Relaxed crystal structures

CaRhB (P63/mmc), relaxed in r2SCAN:
{"group": "P6_3/mmc", "cell": {"a": 3.576, "c": 8.979}, "sites": [["Ca", "2a", 0, 0, 0], ["Rh", "2c", "1/3", "2/3", 0.25], ["B", "2d", "1/3", "2/3", 0.75]]}

YRhB (P63/mmc), relaxed in r2SCAN:
{"group": "P6_3/mmc", "cell": {"a": 3.674, "c": 8.331}, "sites": [["Y", "2a", 0, 0, 0], ["Rh", "2c", "1/3", "2/3", 0.25], ["B", "2d", "1/3", "2/3", 0.75]]}

Li2RhB (P63/mmc), relaxed in r2SCAN:
{"group": "P6_3/mmc", "cell": {"a": 3.505, "c": 10.417}, "sites": [["Li", "4f", "1/3", "2/3", 0.594], ["Rh", "2c", "1/3", "2/3", 0.25], ["B", "2b", 0, 0, 0.25]]}

LiRhB (P63/mmc), relaxed in r2SCAN:
{"group": "P6_3/mmc", "cell": {"a": 3.406, "c": 8.026}, "sites": [["Li", "2a", 0, 0, 0], ["Rh", "2c", "1/3", "2/3", 0.25], ["B", "2d", "1/3", "2/3", 0.75]]}

LuRhB (I41md), relaxed in r2SCAN:
{"group": "I4_1md", "cell": {"a": 3.947, "c": 11.866}, "sites": [["Lu", "4a", 0, 0, 0], ["Rh", "4a", 0, 0, 0.5805], ["B", "4a", 0, 0, 0.4087]]}

MgRhB (F-43m), relaxed in r2SCAN:
{"group": "F-43m", "cell": {"a": 5.511}, "sites": [["Mg", "4b", 0.5, 0.5, 0.5], ["Rh", "4c", 0.25, 0.25, 0.25], ["B", "4a", 0, 0, 0]]}

RhBeB (F-43m), relaxed in r2SCAN:
{"group": "F-43m", "cell": {"a": 5.069}, "sites": [["Be", "4b", 0.5, 0.5, 0.5], ["Rh", "4c", 0.25, 0.25, 0.25], ["B", "4a", 0, 0, 0]]}

RhSiB (F-43m), relaxed in r2SCAN:
{"group": "F-43m", "cell": {"a": 5.346}, "sites": [["Si", "4b", 0.5, 0.5, 0.5], ["Rh", "4c", 0.25, 0.25, 0.25], ["B", "4a", 0, 0, 0]]}

YRhB (P-6m2), relaxed in r2SCAN:
{"group": "P-6m2", "cell": {"a": 3.674, "c": 4.191}, "sites": [["Y", "1a", 0, 0, 0], ["Rh", "1d", "1/3", "2/3", 0.5], ["B", "1f", "2/3", "1/3", 0.5]]}

ZrRhB (P63/mmc), relaxed in r2SCAN:
{"group": "P6_3/mmc", "cell": {"a": 3.644, "c": 7.586}, "sites": [["Zr", "2a", 0, 0, 0], ["Rh", "2c", "1/3", "2/3", 0.25], ["B", "2d", "1/3", "2/3", 0.75]]}

CaMgRh2B2 (P-3m1), relaxed in r2SCAN:
{"group": "P-3m1", "cell": {"a": 3.524, "c": 8.547}, "sites": [["Ca", "1a", 0, 0, 0], ["Mg", "1b", 0, 0, 0.5], ["Rh", "2d", "1/3", "2/3", 0.267], ["B", "2d", "1/3", "2/3", 0.7398]]}
